Relaxed point defects in Zr2TiO6 (P42/mnm)

Each is one defect in a periodic cell, named by the atoms that it adds and removes. Nearby atoms may have rearranged, and its site needn't be the most stable one. Unless it was free, the lattice is the bulk crystal's, which may come from another functional.

Ti in place of one O atom (O47Ti9Zr16, charge +6), relaxed in r2SCAN:
72
Lattice="-9.5517 0 0 0 -9.5517 0 -4.7758 -4.7758 9.4728" pbc="T T T"
O -8.202 -3.265 0.044
O -3.355 -8.095 0.095
O -6.202 -6.23 0.093
O -1.324 -1.347 0.137
Zr -7.354 -7.333 1.337
O -0.737 -8.398 1.351
O -3.847 -0.954 1.393
Zr -2.34 -6.947 1.517
O -8.586 -5.669 1.464
O -3.89 -5.607 1.524
O -0.923 -3.932 1.497
O -5.737 -3.83 1.481
Zr -7.2 -2.342 1.526
Zr -2.327 -2.465 1.561
O -8.316 -10.059 1.935
O -5.829 -8.689 1.902
Zr -4.309 -9.601 3.092
O -2.82 -8.256 3.149
Zr -9.469 -4.766 3.109
Zr -4.679 -4.548 3.085
O -11.123 -10.911 3.195
Zr -10.061 -9.253 3.151
O -8.031 -3.234 3.247
O -3.332 -3.177 3.242
O -6.097 -11.051 3.293
O -8.039 -7.765 3.313
O -10.955 -6.213 3.272
Ti -7.17 -9.521 3.423
O -3.893 -5.827 4.515
O -8.487 -10.184 4.564
O -5.882 -8.616 4.588
O -10.54 -3.746 4.632
Ti -11.889 -11.944 4.773
O -3.754 -10.501 4.837
Ti -11.907 -7.057 4.764
O -8.511 -5.628 4.826
O -5.783 -3.944 4.768
Ti -7.066 -2.628 4.805
O -10.486 -8.401 4.947
Ti -7.346 -7.051 5.027
O -10.898 -11.032 6.126
O -6.311 -11.028 6.199
O -3.405 -7.956 6.158
O -6.17 -6.287 6.231
O -11.198 -6.087 6.245
O -3.21 -3.305 6.211
O -8.179 -3.197 6.183
Zr -9.474 -9.554 6.35
Zr -4.854 -9.517 6.294
Zr -4.549 -4.901 6.27
Zr -9.701 -4.649 6.322
O -8.081 -7.975 6.378
O -5.737 -13.487 7.847
Zr -11.838 -11.748 7.814
Zr -7.248 -11.957 7.89
O -13.355 -10.335 7.919
Zr -11.994 -7.226 7.869
O -8.632 -5.596 7.948
O -10.408 -13.313 8.022
O -8.687 -10.464 8.026
O -10.524 -8.701 7.963
O -5.67 -8.583 7.994
Zr -7.042 -7.04 7.994
O -13.466 -5.708 8.022
O -12.919 -12.902 9.207
Ti -4.879 -14.177 9.296
O -6.153 -10.928 9.346
Ti -4.762 -9.548 9.419
O -8.14 -8.102 9.43
O -10.988 -6.138 9.427
Ti -9.523 -4.829 9.383
Ti -9.575 -9.488 9.458

Ti in place of one O atom (O47Ti9Zr16, charge +3, atomic moments summing to 0.9 μB), loosely relaxed in r2SCAN:
72
Lattice="-9.5517 0 0 0 -9.5517 0 -4.7758 -4.7758 9.4728" pbc="T T T"
Ti -9.51 -7.235 0.01
O -3.31 -3.403 0.001
O -6.214 -1.424 0.004
O -1.477 -1.355 0
Ti -4.841 -0.106 0.001
O -0.744 -8.431 1.384
O -8.749 -5.905 1.395
O -5.683 -8.648 1.49
O -3.936 -5.717 1.518
O -5.64 -3.848 1.495
O -0.861 -3.807 1.53
O -8.625 -0.953 1.526
O -3.91 -0.941 1.503
Zr -2.591 -7.222 1.625
Zr -7.149 -2.459 1.622
Zr -2.387 -2.338 1.623
Zr -6.913 -7.053 1.656
O -6.293 -11.05 3.247
O -11.029 -10.937 3.214
Zr -4.817 -9.606 3.184
Zr -9.49 -9.449 3.154
O -7.97 -8.045 3.234
O -11.105 -6.269 3.217
Zr -9.565 -4.866 3.163
Zr -4.718 -4.703 3.194
O -8.041 -3.393 3.236
O -3.249 -3.276 3.239
O -3.333 -8.123 3.276
O -6.233 -6.152 3.328
Ti -11.888 -11.914 4.715
O -3.831 -10.58 4.73
O -8.572 -10.507 4.695
O -10.48 -8.514 4.706
Ti -2.41 -7.167 4.742
O -8.609 -5.804 4.741
O -10.512 -3.809 4.689
Ti -7.186 -2.395 4.729
O -5.734 -8.586 4.787
Ti -7.109 -7.144 4.759
O -3.796 -5.732 4.78
O -5.705 -3.737 4.76
O -11.017 -10.926 6.155
O -3.263 -8.168 6.236
O -8.023 -8.056 6.234
O -11.065 -6.277 6.224
O -8.106 -3.346 6.195
O -3.198 -3.271 6.24
O -6.323 -11.048 6.254
Zr -4.784 -9.643 6.314
Zr -9.5 -9.479 6.273
O -6.256 -6.159 6.266
Zr -9.589 -4.829 6.289
Zr -4.724 -4.674 6.314
Zr -7.359 -11.993 7.847
Zr -11.698 -11.842 7.819
Zr -11.923 -7.231 7.848
O -5.636 -8.582 7.943
Zr -7.17 -7.116 7.853
O -13.395 -5.721 7.943
O -10.462 -13.43 7.984
O -8.713 -10.493 7.953
O -10.41 -8.615 7.978
O -8.689 -5.719 7.971
O -5.518 -13.211 8.094
O -13.528 -10.68 8.084
O -8.144 -12.987 9.469
O -10.946 -10.904 9.471
O -6.335 -10.886 9.472
Ti -9.488 -9.462 9.468
Ti -4.86 -9.344 9.472
O -12.905 -8.176 9.469
Ti -14.236 -5.091 9.469

Ti in place of one O atom (O47Ti9Zr16, charge +5, atomic moments summing to 0.9 μB), loosely relaxed in r2SCAN:
72
Lattice="-9.5517 0 0 0 -9.5517 0 -4.7758 -4.7758 9.4728" pbc="T T T"
O -3.365 -8.091 0.084
O -6.197 -6.236 0.083
O -8.19 -3.249 0.068
O -1.331 -1.354 0.132
O -0.772 -8.403 1.336
Zr -7.352 -7.345 1.314
O -8.573 -5.666 1.447
O -3.852 -0.951 1.39
Zr -2.353 -6.946 1.519
O -3.905 -5.608 1.531
O -0.916 -3.933 1.51
O -5.744 -3.821 1.475
Zr -2.324 -2.473 1.552
Zr -7.203 -2.264 1.552
O -8.37 -10.069 1.918
O -5.854 -8.69 1.927
Zr -4.32 -9.627 3.107
Zr -10.053 -9.276 3.126
Zr -9.435 -4.801 3.114
Zr -4.7 -4.539 3.079
O -11.148 -10.912 3.191
O -2.857 -8.245 3.15
O -8.028 -3.24 3.243
O -3.348 -3.173 3.237
O -6.103 -11.062 3.318
O -8.093 -7.719 3.252
O -10.959 -6.221 3.264
Ti -7.172 -9.436 3.484
O -3.889 -5.814 4.512
O -8.522 -10.205 4.559
O -5.784 -8.579 4.594
O -10.535 -3.758 4.619
Ti -11.903 -7.062 4.768
O -8.515 -5.629 4.831
O -5.789 -3.936 4.776
Ti -7.064 -2.601 4.784
Ti -11.887 -2.412 4.772
O -3.743 -10.507 4.856
O -10.491 -8.414 4.934
Ti -7.323 -7.138 4.978
O -10.901 -11.05 6.124
O -6.31 -11.001 6.205
O -3.391 -7.945 6.172
O -6.168 -6.296 6.248
O -11.18 -6.096 6.246
O -3.214 -3.32 6.205
O -8.175 -3.172 6.188
Zr -9.47 -9.56 6.342
Zr -4.831 -9.51 6.31
Zr -4.583 -4.932 6.277
Zr -9.665 -4.663 6.299
O -8.068 -8.013 6.396
Zr -11.84 -11.769 7.812
O -5.742 -13.483 7.857
Zr -7.232 -11.932 7.891
O -13.338 -10.335 7.929
Zr -11.983 -7.215 7.893
O -8.617 -5.598 7.946
O -10.404 -13.322 8.013
O -8.694 -10.465 8.028
O -10.529 -8.702 7.96
O -5.649 -8.576 8.005
Zr -7.039 -7.052 7.972
O -13.466 -5.71 8.027
O -12.927 -12.915 9.195
Ti -4.885 -14.187 9.304
O -6.153 -10.914 9.36
Ti -14.294 -9.528 9.434
O -8.144 -8.11 9.433
O -10.98 -6.123 9.425
Ti -9.495 -4.819 9.368
Ti -9.591 -9.474 9.464
